Relaxed structures: Pm-3m VTc(110) on P63/mmc AgAlO2(10-10)

3 cells of VTc(110) on 1 of AgAlO2(10-10), with [001] along [1-210]; the film is strained by −4.1% and −4.5% in the plane and +3.5% along its normal. The learned potential PET-MAD placed the film on the substrate, for up to three pairs of terminations. DFT then relaxed up to 6 Å on each side of the interface, with the rest of the substrate held and the rest of the film rigid, and the same atoms of each slab alone.

The interface (16 Ag, 16 Al, 32 O, 18 Tc and 18 V atoms), relaxed in r2SCAN+rVV10:
100
Lattice="2.8692 0 0 0 12.2236 0 0 0 46.08" pbc="T T F"
Ag 0.002 3.053 7.051
O 2.868 0.948 7.232
O 2.867 5.158 7.232
Al 1.434 0.211 8.069
Al 1.434 5.895 8.069
O 2.868 7.041 8.771
Ag 0.001 9.167 8.773
O 2.868 11.29 8.772
Ag 1.435 3.055 9.649
O 1.435 0.957 9.758
O 1.434 5.152 9.758
Al 0 6.134 10.521
Al 2.869 12.2 10.522
O 1.435 7.079 11.337
Ag 1.436 9.167 11.308
O 1.434 11.254 11.338
O 0 0.942 12.179
Ag 0.001 3.056 12.155
O 2.869 5.169 12.179
Al 1.435 0 13
Al 1.435 6.112 13
O 0 7.065 13.828
Ag 0 9.168 13.828
O 0 11.27 13.828
O 1.435 0.954 14.656
Ag 1.435 3.056 14.656
O 1.435 5.158 14.656
Al 0 0 15.485
Al 0 6.112 15.485
O 1.435 7.065 16.313
Ag 1.435 9.168 16.313
O 1.435 11.27 16.313
O 0 0.954 17.141
Ag 0 3.056 17.141
O 0 5.158 17.141
Al 1.435 0 17.969
Al 1.435 6.112 17.969
O 0 7.065 18.798
Ag 0 9.168 18.798
O 0 11.27 18.798
O 1.435 0.954 19.626
Ag 1.435 3.056 19.626
O 1.435 5.158 19.626
Al 0 0 20.454
Al 0 6.112 20.454
O 1.434 7.077 21.304
Ag 1.379 9.169 21.276
O 1.434 11.261 21.307
O 0.005 0.966 22.071
O 0.005 5.151 22.074
Ag 0.004 3.058 22.218
Al 1.442 0.083 22.917
Al 1.442 6.038 22.917
Ag 2.654 9.174 23.729
O 0.008 6.96 23.839
O 0.008 11.388 23.843
O 1.449 1.202 24.48
O 1.449 4.928 24.484
Al 0.014 0.321 25.288
Al 0.015 5.813 25.289
Ag 1.871 3.066 25.929
Ag 0.99 9.182 26.065
O 1.446 6.335 26.456
O 1.445 12.026 26.457
V 0.844 7.194 28.143
V 0.843 11.17 28.145
Tc 2.004 1.106 28.184
Tc 2.003 5.034 28.184
V 0.591 3.07 28.315
Tc 2.27 9.182 28.398
V 0.686 1.018 30.368
Tc 2.124 3.07 30.421
V 0.686 5.122 30.368
Tc 2.135 7.117 30.366
Tc 2.135 11.247 30.367
V 0.708 9.182 30.489
Tc 2.125 1.035 32.575
V 0.684 3.07 32.603
Tc 2.125 5.106 32.575
V 0.7 7.132 32.602
Tc 2.141 9.182 32.592
V 0.701 11.232 32.603
V 0.696 1.033 34.776
Tc 2.13 3.07 34.784
V 0.696 5.108 34.776
Tc 2.13 7.145 34.784
V 0.696 9.182 34.776
Tc 2.13 11.219 34.784
V 0.697 3.069 36.944
V 0.697 7.144 36.944
V 0.697 11.218 36.944
Tc 2.132 1.032 36.952
Tc 2.132 5.106 36.952
Tc 2.132 9.181 36.952
V 0.703 1.032 39.105
Tc 2.138 3.067 39.058
V 0.703 5.106 39.105
Tc 2.138 7.142 39.058
V 0.703 9.181 39.105
Tc 2.138 11.216 39.058

The strained slab of Pm-3m VTc(110) alone (18 Tc and 18 V atoms), relaxed in r2SCAN+rVV10:
36
Lattice="2.8692 0 0 0 12.2236 0 0 0 24" pbc="T T F"
Tc 2.131 1.036 6.599
V 0.695 3.074 6.556
Tc 2.131 5.111 6.599
V 0.696 7.148 6.556
Tc 2.131 9.185 6.599
V 0.696 11.222 6.556
V 0.691 1.036 8.713
Tc 2.127 3.074 8.708
V 0.691 5.111 8.713
Tc 2.127 7.148 8.708
V 0.69 9.185 8.713
Tc 2.127 11.223 8.708
Tc 2.126 1.036 10.893
V 0.692 3.074 10.907
Tc 2.126 5.111 10.893
V 0.691 7.148 10.907
Tc 2.126 9.185 10.893
V 0.692 11.223 10.907
V 0.691 1.037 13.082
Tc 2.126 3.074 13.09
V 0.691 5.111 13.082
Tc 2.126 7.149 13.09
V 0.691 9.186 13.082
Tc 2.126 11.223 13.09
Tc 2.127 1.036 15.257
V 0.692 3.073 15.25
Tc 2.127 5.11 15.257
V 0.692 7.148 15.25
Tc 2.127 9.185 15.257
V 0.692 11.222 15.25
V 0.698 1.036 17.411
Tc 2.134 3.071 17.364
V 0.698 5.11 17.411
Tc 2.134 7.146 17.364
V 0.698 9.185 17.411
Tc 2.134 11.22 17.364
